Relaxed surfaces of Co3Ir7 (C2/m)

Miller indices refer to the conventional cell with roughly a = 13.7 Å, b = 3.8 Å, c = 5.4 Å, beta = 101.8°. A slab's termination, or an adsorbate's site, needn't be the most stable one. Unless it was free, the lattice is the bulk crystal's, which may come from another functional.

A (11-1) slab (24 Co and 56 Ir atoms, net moment 1.6 μB), relaxed in r2SCAN:
80
Lattice="7.949 0 0 0.8843 10.9805 0 0 0 26.5681" pbc="T T F"
Ir 2.122 9.311 7.291
Co 3.428 2.306 7.704
Co 7.897 7.841 7.687
Ir 1.263 0.898 7.884
Ir 5.656 6.421 7.911
Ir 3.491 4.933 8.155
Ir 7.876 10.372 8.151
Ir 5.758 8.912 8.444
Ir 1.33 3.431 8.451
Co 3.516 7.554 8.707
Co 7.076 2.012 8.773
Ir 4.852 0.575 8.949
Ir 1.319 6.061 8.928
Ir 7.04 4.62 9.265
Ir 3.539 10.121 9.283
Ir 4.86 3.179 9.521
Ir 1.283 8.641 9.644
Co 2.582 1.709 9.947
Co 7.037 7.182 9.919
Ir 0.408 0.279 10.267
Ir 4.829 5.756 10.256
Co 2.644 4.322 10.537
Co 7.053 9.816 10.574
Ir 0.42 2.903 10.844
Ir 4.829 8.394 10.835
Ir 6.13 1.447 11.136
Ir 2.597 6.929 11.134
Ir 8.386 5.462 11.416
Ir 4.867 10.957 11.436
Co 6.154 4.034 11.756
Co 2.625 9.527 11.762
Ir 3.917 2.615 12.001
Ir 8.32 8.091 12.063
Ir 1.745 1.142 12.368
Ir 6.158 6.629 12.368
Ir 3.911 5.174 12.69
Ir 8.327 10.674 12.692
Co 1.71 3.745 13.006
Co 6.118 9.208 12.982
Ir 7.471 2.316 13.287
Ir 3.94 7.789 13.281
Co 5.293 0.898 13.586
Co 1.752 6.36 13.562
Ir 7.5 4.931 13.878
Ir 3.968 10.412 13.876
Ir 5.254 3.476 14.2
Ir 1.717 8.963 14.2
Ir 3.091 2.014 14.505
Ir 7.494 7.49 14.568
Co 0.838 0.579 14.806
Co 5.257 6.072 14.812
Ir 7.428 10.129 15.133
Ir 3.025 4.643 15.152
Ir 0.866 3.176 15.434
Ir 5.281 8.658 15.432
Ir 6.582 1.711 15.733
Ir 3.042 7.202 15.724
Co 4.358 0.289 15.994
Co 0.818 5.784 16.031
Ir 6.582 4.349 16.312
Ir 3.054 9.826 16.301
Co 4.375 2.923 16.649
Co 0.88 8.396 16.621
Ir 2.179 1.464 16.924
Ir 6.551 6.926 17.047
Ir 4.371 5.485 17.303
Ir 8.756 10.965 17.285
Ir 2.143 4.044 17.64
Ir 6.559 9.531 17.619
Co 4.336 8.093 17.795
Co 7.895 2.552 17.861
Ir 5.654 1.194 18.124
Ir 2.132 6.674 18.117
Ir 7.921 5.172 18.413
Ir 4.419 10.713 18.417
Ir 5.755 3.685 18.657
Ir 2.199 9.207 18.684
Co 3.514 2.264 18.881
Co 7.983 7.799 18.864
Ir 1.34 0.794 19.277

A (110) slab (18 Co and 42 Ir atoms), relaxed in r2SCAN with the first 20 atoms held:
60
Lattice="7.949 0 0 2.6789 9.2545 0 0 0 24.5049" pbc="T T F"
Ir 5.734 1.803 10.793
Co 4.417 4.116 10.793
Ir 3.099 6.43 10.793
Co 9.731 8.743 10.793
Ir 1.355 0.736 11.525
Co 7.918 3.048 11.508
Ir 6.669 5.363 11.525
Co 5.283 7.675 11.508
Ir 3.504 2.077 12.244
Ir 2.177 4.371 12.239
Ir 8.818 6.704 12.244
Ir 7.491 8.999 12.239
Ir 7.067 1.017 12.975
Ir 5.758 3.35 12.98
Ir 4.432 5.645 12.975
Ir 3.123 7.977 12.98
Co 2.653 0.046 13.712
Ir 1.266 2.358 13.694
Co 7.967 4.674 13.712
Ir 6.58 6.985 13.694
Ir 6.652 2.322 7.281
Ir 4.017 6.949 7.281
Co 5.302 4.623 7.357
Co 10.616 9.25 7.357
Ir 2.269 1.247 7.965
Co 8.849 3.622 8.008
Ir 7.582 5.874 7.965
Co 6.214 8.249 8.008
Ir 4.397 2.58 8.548
Ir 9.711 7.207 8.548
Ir 5.735 0.237 8.571
Ir 3.1 4.865 8.571
Ir 7.997 1.546 9.347
Ir 5.362 6.173 9.347
Ir 6.693 3.874 9.367
Ir 4.058 8.501 9.367
Ir 2.213 2.861 10.048
Ir 7.527 7.488 10.048
Co 3.568 0.541 10.086
Co 8.882 5.168 10.086
Ir 4.82 1.281 14.426
Co 3.514 3.584 14.43
Ir 2.185 5.908 14.426
Co 8.828 8.211 14.43
Ir 0.413 0.215 15.144
Ir 5.727 4.843 15.144
Co 6.973 2.567 15.156
Co 4.338 7.194 15.156
Ir 2.613 1.528 15.913
Ir 1.314 3.87 15.925
Ir 7.927 6.155 15.913
Ir 6.628 8.497 15.925
Ir 6.163 0.521 16.516
Ir 4.839 2.827 16.524
Ir 3.528 5.148 16.516
Ir 2.203 7.454 16.524
Co 7.072 4.088 17.131
Co 4.437 8.715 17.131
Ir 8.293 1.828 17.186
Ir 5.658 6.455 17.186

A (31-1) slab (24 Co and 56 Ir atoms), relaxed in r2SCAN:
80
Lattice="7.949 0 0 -3.4754 12.5858 0 0 0 25.0727" pbc="T T F"
Co 0.844 2.513 7.445
Co 1.792 5.075 7.412
Ir 2.676 7.553 7.36
Co 3.563 10.069 7.383
Ir -3.454 12.576 7.367
Ir -2.162 10.693 8.548
Ir 2.179 0.692 8.578
Ir 6.652 1.852 8.584
Ir 3.048 3.125 8.564
Ir -0.384 4.391 8.563
Ir 3.977 5.696 8.572
Ir 0.438 6.945 8.568
Ir 4.909 8.182 8.558
Ir 1.383 9.411 8.562
Ir 2.284 11.963 8.565
Co 4.409 1.261 9.803
Ir 5.329 3.785 9.778
Co 6.176 6.274 9.78
Co -0.833 8.85 9.821
Ir 0.048 11.34 9.808
Co -0.01 0.045 9.876
Co 0.899 2.511 9.865
Ir 1.777 5.055 9.9
Co 2.657 7.578 9.88
Ir 3.591 10.058 9.886
Ir 2.204 0.625 11.215
Ir 6.639 1.874 11.217
Ir 3.097 3.157 11.211
Ir -0.476 4.449 11.217
Ir 4.043 5.661 11.232
Ir 0.442 6.929 11.213
Ir 4.932 8.161 11.198
Ir 1.357 9.448 11.221
Ir -2.201 10.735 11.228
Ir 2.296 11.953 11.232
Ir 4.43 1.255 12.536
Ir 0.871 2.535 12.536
Co 5.266 3.756 12.513
Co 1.774 5.046 12.545
Ir 2.697 7.54 12.529
Ir -0.871 8.836 12.544
Co 3.54 10.064 12.516
Co 0.051 11.331 12.528
Co 0.035 0.035 12.56
Co -1.715 6.312 12.557
Ir -0.47 4.423 13.84
Ir 4.027 5.641 13.845
Ir -2.217 10.715 13.841
Ir 2.204 0.633 13.862
Ir 6.61 1.917 13.855
Ir 3.097 3.165 13.857
Ir 0.469 6.928 13.851
Ir 4.843 8.215 13.874
Ir 1.383 9.448 13.86
Ir 2.302 11.927 13.856
Co 4.402 1.28 15.208
Co 5.311 3.745 15.197
Ir 6.184 6.319 15.187
Co -0.832 8.798 15.192
Ir 0.049 11.321 15.173
Ir 7.921 0.005 15.295
Co 0.892 2.529 15.27
Ir 1.777 5.036 15.265
Co 2.659 7.526 15.251
Co 3.598 10.102 15.292
Ir 2.253 0.665 16.508
Ir 6.598 1.938 16.489
Ir 3.122 3.099 16.495
Ir -0.459 4.413 16.508
Ir 3.987 5.683 16.525
Ir 0.443 6.965 16.511
Ir 4.866 8.194 16.514
Ir 1.387 9.431 16.504
Ir -2.151 10.68 16.501
Ir 2.209 11.985 16.509
Co 4.457 1.277 17.627
Ir 5.28 3.801 17.706
Co -1.738 6.307 17.689
Ir -0.85 8.823 17.712
Co 0.033 11.301 17.66

A (111) slab (24 Co and 56 Ir atoms), relaxed in r2SCAN:
80
Lattice="9.5769 0 0 0.734 9.6064 0 0 0 25.9402" pbc="T T F"
Co 5.102 4.835 7.366
Ir 6.965 0.624 7.596
Ir 2.561 5.428 7.581
Co 4.41 1.174 7.912
Co 9.542 5.989 7.92
Ir 1.853 1.679 8.19
Ir 7.019 6.46 8.172
Ir 8.774 2.281 8.419
Ir 4.369 7.064 8.386
Ir 6.24 2.845 8.581
Ir 1.816 7.627 8.661
Ir 3.618 3.425 8.843
Ir 8.786 8.256 8.849
Ir 1.028 3.993 9.08
Ir 6.181 8.789 9.103
Co 8.065 4.554 9.464
Co 3.64 9.348 9.453
Ir 0.363 0.339 9.722
Ir 5.546 5.158 9.824
Co 7.368 0.894 10.102
Co 2.922 5.713 10.088
Ir 4.755 1.483 10.366
Ir 9.903 6.276 10.37
Co 2.204 2.09 10.67
Co 7.372 6.904 10.658
Ir 9.21 2.614 10.976
Ir 4.797 7.432 10.985
Ir 6.61 3.207 11.242
Ir 2.194 8.018 11.242
Ir 4.016 3.776 11.525
Ir 9.179 8.588 11.519
Ir 1.427 4.357 11.807
Ir 6.584 9.168 11.806
Ir 3.26 0.144 12.079
Ir 8.411 4.946 12.077
Co 0.676 0.662 12.372
Co 5.821 5.456 12.404
Ir 7.717 1.272 12.702
Ir 3.296 6.078 12.689
Co 5.108 1.825 12.97
Co 0.687 6.631 12.97
Ir 7.654 7.184 13.238
Ir 2.499 2.378 13.252
Co 9.551 3 13.536
Co 5.119 7.794 13.568
Ir 6.961 3.51 13.863
Ir 2.535 8.312 13.861
Ir 4.368 4.099 14.134
Ir 9.521 8.895 14.134
Ir 1.779 4.681 14.416
Ir 6.927 9.475 14.421
Ir 3.6 0.438 14.698
Ir 8.761 5.249 14.698
Ir 0.998 1.024 14.955
Ir 6.162 5.842 14.964
Co 8 1.552 15.282
Co 3.591 6.366 15.27
Ir 5.469 2.18 15.57
Ir 1.04 6.973 15.574
Co 8.004 7.562 15.839
Co 2.872 2.743 15.853
Ir 9.825 3.298 16.116
Ir 5.432 8.118 16.218
Co 7.306 3.902 16.477
Co 2.889 8.714 16.487
Ir 9.924 9.274 16.837
Ir 4.767 4.463 16.86
Ir 6.586 0.2 17.091
Ir 2.177 5.031 17.097
Ir 3.979 0.829 17.28
Ir 9.132 5.612 17.359
Ir 6.598 6.176 17.521
Ir 1.425 1.393 17.554
Ir 8.352 1.996 17.768
Ir 3.941 6.777 17.75
Co 5.83 2.467 18.02
Co 1.384 7.282 18.028
Ir 8.406 7.832 18.345
Ir 3.234 3.028 18.36
Co 0.693 3.622 18.574

A (021) slab (18 Co and 42 Ir atoms, net moment 0.8 μB), relaxed in r2SCAN with the first 23 atoms held:
60
Lattice="7.949 0 0 1.7816 9.4683 0 0 0 24.7759" pbc="T T F"
Co 4.417 5.195 10.514
Ir 6.669 6.628 10.711
Ir 8.818 8.142 10.861
Ir 1.342 0.132 11.052
Co 3.551 1.635 11.22
Ir 5.734 3.059 11.402
Co 7.918 4.483 11.583
Ir 2.177 5.986 11.751
Ir 4.432 7.444 11.942
Ir 6.58 8.958 12.092
Co 7.052 0.922 12.289
Ir 1.355 2.355 12.487
Ir 3.504 3.869 12.636
Ir 5.758 5.327 12.827
Co 7.967 6.83 12.995
Ir 2.202 8.254 13.177
Co 2.604 0.21 13.359
Ir 4.812 1.713 13.527
Ir 7.067 3.171 13.718
Ir 1.266 4.685 13.868
Co 3.519 6.117 14.065
Ir 5.772 7.55 14.262
Ir 7.921 9.064 14.412
Ir 7.612 5.756 7.315
Ir 1.783 7.242 7.454
Ir 3.956 8.649 7.644
Co 4.402 0.645 7.886
Ir 6.613 2.12 7.941
Co 0.849 3.657 8.164
Ir 3.092 5.114 8.288
Ir 5.334 6.543 8.395
Ir 7.537 8.034 8.516
Co 0.016 0.038 8.73
Ir 2.231 1.418 8.856
Ir 4.369 2.928 9.017
Ir 6.601 4.392 9.23
Co 8.888 5.838 9.46
Ir 3.103 7.323 9.669
Co 5.324 8.74 9.8
Ir 5.745 0.772 9.986
Ir 7.978 2.245 10.157
Ir 2.205 3.732 10.301
Ir 0.414 1.067 14.609
Co 2.62 2.56 14.765
Ir 4.828 4.002 14.919
Co 7.037 5.436 15.107
Ir 9.238 6.908 15.272
Ir 3.602 8.394 15.58
Ir 3.938 0.425 15.709
Co 6.151 1.809 15.851
Ir 8.343 3.287 16.071
Ir 2.608 4.741 16.241
Ir 4.866 6.206 16.335
Co 7.087 7.667 16.436
Co 1.766 1.217 16.702
Ir 9.293 9.139 16.663
Ir 3.986 2.641 16.933
Ir 6.159 4.069 17.14
Ir 8.297 5.59 17.278
Co 2.629 6.972 17.394

A (11-1) slab (24 Co and 56 Ir atoms), relaxed in r2SCAN with the first 28 atoms held:
80
Lattice="7.949 0 0 0.8843 10.9805 0 0 0 26.2796" pbc="T T F"
Ir 3.504 4.922 11.128
Ir 7.921 10.412 11.128
Ir 1.355 3.44 11.476
Ir 5.772 8.931 11.476
Co 7.052 2.021 11.753
Co 3.519 7.511 11.753
Ir 4.799 0.602 12.03
Ir 1.266 6.092 12.03
Ir 7.067 4.611 12.378
Ir 3.534 10.101 12.378
Ir 4.812 3.169 12.668
Ir 1.28 8.66 12.668
Co 2.604 1.693 12.996
Co 7.02 7.183 12.996
Ir 0.42 0.286 13.284
Ir 4.837 5.777 13.284
Co 2.653 4.37 13.572
Co 7.07 9.861 13.572
Ir 0.444 2.894 13.9
Ir 4.861 8.384 13.9
Ir 6.139 1.452 14.191
Ir 2.607 6.943 14.191
Ir 0.458 5.461 14.538
Ir 4.875 10.952 14.538
Co 6.154 4.042 14.815
Co 2.622 9.532 14.815
Ir 3.901 2.623 15.092
Ir 8.318 8.113 15.092
Ir 6.561 1.812 7.28
Ir 3.029 7.303 7.28
Co 4.38 0.339 7.68
Co 0.847 5.829 7.68
Ir 6.602 4.377 7.877
Ir 3.07 9.867 7.877
Ir 4.358 2.871 8.143
Ir 0.825 8.361 8.143
Ir 2.247 1.404 8.428
Ir 6.663 6.895 8.428
Co 0.018 0.043 8.697
Co 4.434 5.533 8.697
Ir 2.211 4.046 8.954
Ir 6.628 9.536 8.954
Ir 7.983 2.609 9.277
Ir 4.45 8.099 9.277
Ir 5.727 1.14 9.626
Ir 2.194 6.631 9.626
Co 7.919 5.176 9.936
Co 4.387 10.666 9.936
Ir 5.728 3.762 10.248
Ir 2.196 9.252 10.248
Co 3.534 2.322 10.554
Co 7.951 7.812 10.554
Ir 1.319 0.889 10.833
Ir 5.736 6.38 10.833
Ir 1.769 1.137 15.424
Ir 6.186 6.627 15.424
Ir 3.932 5.172 15.713
Ir 8.348 10.662 15.713
Co 1.716 3.757 16.019
Co 6.133 9.247 16.019
Ir 7.473 2.315 16.303
Ir 3.941 7.805 16.303
Co 5.28 0.901 16.626
Co 1.748 6.391 16.626
Ir 7.45 4.894 17.021
Ir 3.918 10.384 17.021
Ir 5.267 3.443 17.27
Ir 1.735 8.933 17.27
Ir 3.028 2.016 17.621
Ir 7.444 7.507 17.621
Co 0.828 0.56 17.778
Co 5.245 6.05 17.778
Ir 3.028 4.647 18.098
Ir 7.445 10.137 18.098
Ir 0.865 3.152 18.403
Ir 5.282 8.643 18.403
Ir 6.663 1.657 18.653
Ir 3.131 7.148 18.653
Co 4.447 0.284 18.849
Co 0.915 5.774 18.849

A (20-1) slab (24 Co and 56 Ir atoms, net moment 0.1 μB), relaxed in r2SCAN:
80
Lattice="7.554 0 0 -1.8885 7.7214 0 0 0 32.6485" pbc="T T F"
Co 5.666 7.675 7.386
Ir -0.048 5.871 7.72
Ir 3.827 5.872 7.715
Co 1.885 4.088 8.209
Co 5.667 4.091 8.226
Ir -0.005 2.272 8.551
Ir 3.781 2.261 8.599
Ir 1.908 0.468 8.929
Ir 5.646 0.471 8.927
Ir 1.89 6.35 9.404
Ir 5.664 6.313 9.513
Ir 0.013 4.526 9.944
Ir 3.764 4.517 9.932
Ir 1.884 2.659 10.386
Ir 5.67 2.657 10.395
Co -0.003 0.884 10.786
Co 3.779 0.867 10.794
Ir 0.012 6.881 11.277
Ir 3.764 6.869 11.274
Co 1.888 5.011 11.756
Co 5.666 4.997 11.771
Ir -0.001 3.153 12.192
Ir 3.778 3.157 12.19
Co 1.889 1.4 12.693
Co 5.665 1.397 12.696
Ir 1.889 7.331 13.096
Ir 5.666 7.33 13.082
Ir 0.001 5.491 13.544
Ir 3.776 5.491 13.546
Ir 5.665 3.65 14.036
Ir 1.889 3.651 14.033
Ir 0 1.823 14.515
Ir 3.777 1.823 14.515
Ir -0.003 7.699 14.991
Ir 3.78 7.7 14.99
Co 1.888 5.899 15.36
Co 5.666 5.899 15.359
Ir 0 4.143 15.866
Ir 3.777 4.144 15.868
Co 1.888 2.299 16.321
Co 5.666 2.293 16.328
Ir 0 0.449 16.782
Ir 3.777 0.448 16.781
Co 0 6.414 17.29
Co 3.778 6.414 17.289
Ir 1.886 4.613 17.659
Ir 5.669 4.614 17.657
Ir 0 2.769 18.133
Ir 3.777 2.769 18.134
Ir 1.889 0.942 18.612
Ir 5.665 0.941 18.616
Ir 1.889 6.822 19.103
Ir 5.664 6.822 19.104
Ir 0 4.984 19.567
Ir 3.777 4.983 19.553
Co 1.889 3.195 19.953
Co 5.665 3.192 19.955
Ir 0.001 1.439 20.457
Ir 3.776 1.435 20.459
Co -0.001 7.317 20.878
Co 3.778 7.303 20.893
Ir 1.901 5.445 21.374
Ir 5.654 5.433 21.372
Co 0.003 3.708 21.862
Co 3.775 3.725 21.855
Ir 1.884 1.935 22.254
Ir 5.67 1.933 22.263
Ir -0.013 0.066 22.705
Ir 3.79 0.075 22.717
Ir 0.002 6.001 23.136
Ir 3.776 5.963 23.245
Ir 1.908 4.121 23.722
Ir 5.646 4.124 23.72
Ir 3.773 2.331 24.049
Ir 0.005 2.32 24.098
Co 1.887 0.501 24.423
Co 5.669 0.504 24.439
Ir 1.838 6.442 24.934
Ir 5.714 6.443 24.929
Co 0 4.638 25.262

A (111) slab (24 Co and 56 Ir atoms), relaxed in r2SCAN with the first 32 atoms held:
80
Lattice="9.5769 0 0 0.734 9.6064 0 0 0 25.6641" pbc="T T F"
Co 2.202 2.101 10.649
Co 7.358 6.905 10.649
Ir 9.212 2.6 10.973
Ir 4.791 7.403 10.973
Ir 6.61 3.188 11.242
Ir 2.189 7.991 11.242
Ir 4.015 3.771 11.518
Ir 9.17 8.575 11.518
Ir 1.419 4.355 11.793
Ir 6.574 9.158 11.793
Ir 3.238 0.14 12.062
Ir 8.394 4.943 12.062
Co 0.671 0.638 12.386
Co 5.827 5.442 12.386
Ir 7.711 1.264 12.694
Ir 3.29 6.067 12.694
Co 5.108 1.826 12.97
Co 0.687 6.63 12.97
Ir 2.505 2.389 13.246
Ir 7.66 7.192 13.246
Co 9.545 3.015 13.554
Co 5.123 7.818 13.554
Ir 6.978 3.513 13.878
Ir 2.557 8.316 13.878
Ir 4.376 4.101 14.147
Ir 9.531 8.905 14.147
Ir 1.78 4.685 14.423
Ir 6.936 9.488 14.423
Ir 3.606 0.465 14.698
Ir 8.762 5.268 14.698
Ir 1.004 1.053 14.967
Ir 6.159 5.856 14.967
Co 9.528 0.023 7.351
Co 5.107 4.826 7.351
Ir 6.981 0.616 7.578
Ir 2.559 5.419 7.578
Co 4.392 1.164 7.899
Co 9.547 5.967 7.899
Ir 1.86 1.639 8.161
Ir 7.016 6.443 8.161
Ir 8.788 2.253 8.387
Ir 4.366 7.057 8.387
Ir 6.246 2.834 8.576
Ir 1.825 7.638 8.576
Ir 3.623 3.426 8.824
Ir 8.779 8.229 8.824
Ir 1.033 3.975 9.075
Ir 6.188 8.778 9.075
Co 8.069 4.543 9.455
Co 3.648 9.346 9.455
Ir 0.392 0.345 9.816
Ir 5.547 5.148 9.816
Co 7.348 0.888 10.091
Co 2.926 5.691 10.091
Ir 4.746 1.473 10.349
Ir 9.902 6.276 10.349
Co 8.012 1.562 15.281
Co 3.59 6.366 15.281
Ir 5.476 2.188 15.57
Ir 1.054 6.992 15.57
Co 2.858 2.761 15.852
Co 8.014 7.564 15.852
Ir 0.28 3.332 16.224
Ir 5.435 8.135 16.224
Co 7.319 3.929 16.492
Co 2.898 8.732 16.492
Ir 4.779 4.476 16.845
Ir 9.935 9.28 16.845
Ir 6.603 0.224 17.068
Ir 2.181 5.028 17.068
Ir 3.993 0.843 17.277
Ir 9.149 5.647 17.277
Ir 1.444 1.398 17.54
Ir 6.599 6.201 17.54
Ir 8.36 1.981 17.755
Ir 3.938 6.785 17.755
Co 5.815 2.479 18.023
Co 1.393 7.283 18.023
Ir 3.248 3.036 18.357
Ir 8.403 7.839 18.357

A (31-2) slab (30 Co and 70 Ir atoms), relaxed in r2SCAN:
100
Lattice="7.949 0 0 -0.9104 16.2229 0 0 0 24.2061" pbc="T T F"
Co 0.792 2.202 7.322
Ir 6.577 6.219 7.296
Co 4.311 10.313 7.322
Ir 2.147 14.33 7.296
Ir 6.594 3.716 7.643
Ir 2.165 11.827 7.643
Ir 4.376 7.68 7.653
Ir -0.054 15.791 7.653
Ir 6.625 1.009 8.009
Ir 2.196 9.121 8.009
Co 4.402 5.075 8.059
Co -0.028 13.186 8.059
Ir 4.401 2.469 8.416
Ir 2.215 6.493 8.398
Ir -0.028 10.58 8.416
Ir 5.734 14.604 8.398
Ir 2.206 3.866 8.74
Co 0.001 7.917 8.723
Ir 5.726 11.978 8.74
Co 3.52 16.029 8.723
Ir 2.284 1.211 9.118
Ir 5.803 9.322 9.118
Co 0.026 5.255 9.179
Co 3.545 13.367 9.179
Ir -0.009 2.652 9.646
Ir 5.737 6.73 9.63
Ir 3.511 10.764 9.646
Ir 1.307 14.841 9.63
Co 7.929 0.004 10.051
Ir 5.71 4.069 10.095
Co 3.499 8.116 10.051
Ir 1.28 12.181 10.095
Ir 5.677 1.408 10.463
Ir 3.479 5.493 10.465
Ir 1.247 9.519 10.463
Ir 6.998 13.605 10.465
Co 3.524 2.84 10.846
Ir 1.253 6.902 10.842
Co 7.043 10.951 10.846
Ir 4.772 15.014 10.842
Co 3.496 0.166 11.277
Ir 1.346 4.228 11.291
Co 7.015 8.278 11.277
Ir 4.865 12.34 11.291
Ir 1.355 1.607 11.661
Ir 7.059 5.655 11.697
Ir 4.874 9.718 11.661
Ir 2.63 13.767 11.697
Co 7.052 3.027 12.103
Ir 4.837 7.083 12.103
Co 2.622 11.139 12.103
Ir 0.407 15.195 12.103
Ir 7.044 0.4 12.509
Ir 4.8 4.448 12.545
Ir 2.614 8.511 12.509
Ir 0.37 12.559 12.545
Ir 4.809 1.827 12.915
Co 2.658 5.889 12.929
Ir 0.379 9.938 12.915
Co 6.178 14 12.929
Co 2.631 3.215 13.36
Ir 0.472 7.264 13.364
Co 6.15 11.326 13.36
Ir 3.991 15.376 13.364
Ir 2.675 0.562 13.741
Ir 0.477 4.647 13.743
Ir 6.195 8.673 13.741
Ir 3.997 12.759 13.743
Ir 0.445 1.985 14.111
Ir 3.964 10.097 14.111
Co 6.174 6.05 14.155
Co 1.745 14.162 14.155
Ir 6.163 3.402 14.56
Ir 3.937 7.436 14.576
Ir 1.733 11.514 14.56
Ir -0.493 15.548 14.576
Co 6.128 0.8 15.027
Co 1.699 8.911 15.027
Ir 3.87 4.844 15.089
Ir -0.56 12.956 15.089
Ir 3.948 2.189 15.466
Co 1.724 6.249 15.483
Ir -0.482 10.3 15.466
Co 5.243 14.36 15.483
Ir 1.753 3.586 15.79
Ir 7.458 7.674 15.808
Ir 5.272 11.698 15.79
Ir 3.029 15.785 15.808
Co 1.753 0.98 16.147
Co 5.272 9.092 16.147
Ir 7.478 5.045 16.198
Ir 3.048 13.157 16.198
Ir 7.509 2.339 16.563
Ir 5.298 6.486 16.553
Ir 3.079 10.45 16.563
Ir 0.868 14.598 16.553
Co 5.363 3.853 16.884
Ir 3.097 7.947 16.91
Co 0.933 11.964 16.884
Ir 6.616 16.059 16.91
